Relaxed crystal structures

La2Mn2FeGe5 (P4mm), relaxed in r2SCAN:
{"group": "P4mm", "cell": {"a": 4.351, "c": 10.483}, "sites": [["La", "1a", 0, 0, 0], ["La", "1b", 0.5, 0.5, 0.4629], ["Fe", "1b", 0.5, 0.5, 0.1394], ["Ge", "2c", 0.5, 0, 0.2316], ["Ge", "1a", 0, 0, 0.3846], ["Ge", "1a", 0, 0, 0.625], ["Mn", "2c", 0.5, 0, 0.753], ["Ge", "1b", 0.5, 0.5, 0.9006]]}

Mn6FeGe2 (P42/mnm), relaxed in r2SCAN:
{"group": "P4_2/mnm", "cell": {"a": 8.035, "c": 3.819}, "sites": [["Fe", "2a", 0, 0, 0], ["Ge", "4f", 0.3322, 0.3322, 0], ["Mn", "4g", 0.3413, 0.6587, 0], ["Mn", "8i", 0.3317, -0.0006, 0]]}

Mn6FeIrGe (Pmn21), relaxed in r2SCAN:
{"group": "Pmn2_1", "cell": {"a": 3.663, "b": 8.177, "c": 8.195}, "sites": [["Fe", "2a", 0, 0.7512, 0], ["Ge", "2a", 0, 0.0835, 0.3312], ["Ir", "2a", 0, 0.4166, 0.6679], ["Mn", "2a", 0, 0.0935, 0.6547], ["Mn", "2a", 0, 0.4077, 0.3434], ["Mn", "2a", 0, 0.0834, -0.0033], ["Mn", "2a", 0, 0.4197, -0.0019], ["Mn", "2a", 0, 0.7472, 0.3283], ["Mn", "2a", 0, 0.746, 0.6661]]}

Mn6FeCuGe (Pmn21), relaxed in r2SCAN:
{"group": "Pmn2_1", "cell": {"a": 3.866, "b": 8, "c": 8.006}, "sites": [["Fe", "2a", 0, 0.7453, 0], ["Ge", "2a", 0, 0.0824, 0.3369], ["Cu", "2a", 0, 0.4191, 0.6711], ["Mn", "2a", 0, 0.0942, 0.6646], ["Mn", "2a", 0, 0.4166, 0.3387], ["Mn", "2a", 0, 0.0784, 0.0014], ["Mn", "2a", 0, 0.4214, 0.0135], ["Mn", "2a", 0, 0.739, 0.3304], ["Mn", "2a", 0, 0.7541, 0.6726]]}

Mn6FeIrGe (Pmn21), relaxed in r2SCAN:
{"group": "Pmn2_1", "cell": {"a": 3.777, "b": 8.054, "c": 8.125}, "sites": [["Fe", "2a", 0, 0.0704, 0], ["Ge", "2a", 0, 0.0918, 0.3341], ["Ir", "2a", 0, 0.4136, 0.6765], ["Mn", "2a", 0, 0.0724, 0.6691], ["Mn", "2a", 0, 0.4259, 0.3427], ["Mn", "2a", 0, 0.7456, 0.0028], ["Mn", "2a", 0, 0.4117, 0.0051], ["Mn", "2a", 0, 0.7625, 0.3308], ["Mn", "2a", 0, 0.7454, 0.6608]]}

Mn5FeIr2Ge (Pmn21), relaxed in r2SCAN:
{"group": "Pmn2_1", "cell": {"a": 3.808, "b": 7.923, "c": 8.119}, "sites": [["Fe", "2a", 0, 0.0724, 0], ["Ge", "2a", 0, 0.0901, 0.3394], ["Ir", "2a", 0, 0.4095, 0.6635], ["Ir", "2a", 0, 0.4058, -0.0048], ["Mn", "2a", 0, 0.0746, 0.6677], ["Mn", "2a", 0, 0.427, 0.3293], ["Mn", "2a", 0, 0.7414, -0.0032], ["Mn", "2a", 0, 0.7551, 0.3291], ["Mn", "2a", 0, 0.7461, 0.6551]]}

Mn6FePtGe (Pm), relaxed in r2SCAN:
{"group": "Pm", "cell": {"a": 8.063, "b": 3.878, "c": 8.082, "beta": 94.87}, "sites": [["Mn", "1a", 0, 0, 0], ["Mn", "1a", 0.0093, 0, 0.6698], ["Mn", "1a", 0.0357, 0, 0.3382], ["Mn", "1a", 0.3564, 0, 0.3166], ["Mn", "1a", 0.6626, 0, 0.9687], ["Mn", "1a", 0.6741, 0, 0.6411], ["Mn", "1b", 0.1689, 0.5, 0.8331], ["Mn", "1b", 0.4934, 0.5, 0.7985], ["Mn", "1b", 0.5092, 0.5, 0.1325], ["Mn", "1b", 0.5222, 0.5, 0.4653], ["Mn", "1b", 0.8496, 0.5, 0.1551], ["Mn", "1b", 0.8619, 0.5, 0.4809], ["Fe", "1a", 0.3316, 0, 0.9778], ["Fe", "1b", 0.1965, 0.5, 0.4993], ["Pt", "1a", 0.6884, 0, 0.307], ["Pt", "1b", 0.8347, 0.5, 0.8149], ["Ge", "1a", 0.3315, 0, 0.6491], ["Ge", "1b", 0.1866, 0.5, 0.1639]]}

Mn6FeOsGe (Pmn21), relaxed in r2SCAN:
{"group": "Pmn2_1", "cell": {"a": 3.758, "b": 8.041, "c": 8.087}, "sites": [["Fe", "2a", 0, 0.0744, 0], ["Ge", "2a", 0, 0.091, 0.335], ["Os", "2a", 0, 0.4105, 0.6807], ["Mn", "2a", 0, 0.0695, 0.6697], ["Mn", "2a", 0, 0.4243, 0.3419], ["Mn", "2a", 0, 0.748, 0.0038], ["Mn", "2a", 0, 0.4178, 0.0072], ["Mn", "2a", 0, 0.7592, 0.3313], ["Mn", "2a", 0, 0.744, 0.6607]]}
